Relaxed surfaces of InO (I4/mmm)

Miller indices refer to the conventional cell with roughly a = 3.9 Å, c = 9.6 Å. A slab's termination, or an adsorbate's site, needn't be the most stable one. Unless it was free, the lattice is the bulk crystal's, which may come from another functional.

A (101) slab (8 In and 8 O atoms), relaxed in r2SCAN+rVV10:
16
Lattice="3.9376 0 0 -1.9688 5.1672 0 0 0 27.0819" pbc="T T F"
O 0 1.694 7.393
In 1.969 2.473 7.83
In 1.969 5.112 8.643
O 1.969 0.758 9.106
O 1.969 5.153 10.872
In 1.969 0.874 11.282
In 1.969 3.463 12.257
O 0 4.347 12.642
O 1.969 3.653 14.44
In 0 4.537 14.825
In 1.969 1.959 15.8
O 0 2.847 16.21
O 1.969 2.075 17.976
In 0 2.888 18.439
In 1.969 0.36 19.252
O 0 1.139 19.689

A (100) slab (14 In and 14 O atoms), relaxed in r2SCAN+rVV10:
28
Lattice="3.9376 0 0 0 9.5548 0 0 0 26.1527" pbc="T T F"
O 1.969 2.248 7.294
O 1.969 7.306 7.294
In 0 1.39 7.391
In 0 8.165 7.391
O 0 2.434 9.242
In 1.969 3.387 9.165
In 1.969 6.168 9.165
O 0 7.121 9.242
O 1.969 2.373 11.14
O 1.969 7.181 11.14
In 0 1.397 11.161
In 0 8.158 11.161
O 0 2.421 13.076
In 1.969 3.394 13.076
In 1.969 6.161 13.076
O 0 7.133 13.076
In 0 1.397 14.991
O 1.969 2.373 15.012
O 1.969 7.181 15.012
In 0 8.158 14.991
O 0 2.434 16.91
O 0 7.121 16.91
In 1.969 3.387 16.988
In 1.969 6.168 16.988
In 0 1.39 18.761
In 0 8.165 18.761
O 1.969 2.248 18.859
O 1.969 7.306 18.859

A (213) slab (14 In and 14 O atoms), relaxed in r2SCAN+rVV10:
28
Lattice="5.5295 0 0 1.402 8.6923 0 0 0 24.9276" pbc="T T F"
O 1.447 5.755 7.605
In 2.964 7.137 7.696
O 1.539 8.471 8.276
In 5.528 7.071 8.582
In 1.526 4.158 9.014
O 5.551 2.742 9.073
O 5.499 5.367 9.901
In 0.161 0.902 10.144
In 4.01 3.765 10.139
O 5.514 8.06 10.517
O 4.143 1.984 11.349
In 2.537 0.522 11.546
In 5.637 6.281 11.854
O 4.126 4.669 12.146
O 4.051 7.39 12.782
In 2.54 5.778 13.074
In 4.237 2.844 13.382
O 2.632 1.383 13.578
O 2.663 3.999 14.41
In 1.084 2.464 14.783
In 4.167 8.294 14.789
O 2.678 6.692 15.026
O 1.224 0.625 15.854
In 6.651 7.901 15.913
In 2.649 4.987 16.346
O 1.109 3.588 16.651
In 5.213 4.921 17.232
O 1.2 6.304 17.323

A (001) slab (12 In and 12 O atoms), relaxed in r2SCAN+rVV10:
24
Lattice="5.5685 0 0 0 5.5685 0 0 0 25.9004" pbc="T T F"
In 2.777 2.787 6.894
In 5.561 0.002 7.585
O 1.393 1.403 8.22
O 4.161 1.403 8.22
O 1.393 4.17 8.22
O 4.161 4.17 8.22
In 2.777 0.002 9.195
In 5.561 2.787 9.194
In 2.777 0.002 11.967
In 5.561 2.787 11.967
O 1.385 1.394 12.943
O 4.169 1.394 12.943
O 1.385 4.179 12.943
O 4.169 4.179 12.943
In 5.561 0.002 13.919
In 2.777 2.787 13.919
In 5.561 0.002 16.691
In 2.777 2.787 16.69
O 1.393 1.386 17.665
O 4.161 1.386 17.665
O 1.393 4.187 17.665
O 4.161 4.187 17.665
In 5.561 2.787 18.301
In 2.777 0.002 18.992

A (101) slab (12 In and 12 O atoms), relaxed in r2SCAN+rVV10 with the first 8 atoms held:
24
Lattice="3.9376 0 0 -1.9688 5.1672 0 0 0 34.363" pbc="T T F"
O 1.969 3.625 14.451
In 0 4.552 14.833
In 1.969 1.948 15.889
O 0 2.875 16.271
O 1.969 2.125 18.092
In 0 3.052 18.474
In 1.969 0.447 19.53
O 0 1.375 19.912
O 0 1.683 7.403
In 1.969 2.463 7.839
In 1.969 5.103 8.657
O 1.969 0.75 9.117
O 1.969 5.153 10.885
In 1.969 0.876 11.292
In 1.969 3.463 12.274
O 0 4.357 12.661
O 1.969 0.642 21.702
In 0 1.537 22.089
In 0 4.124 23.071
O 1.969 5.014 23.478
O 0 4.25 25.246
In 1.969 5.064 25.706
In 0 2.537 26.524
O 1.969 3.317 26.96
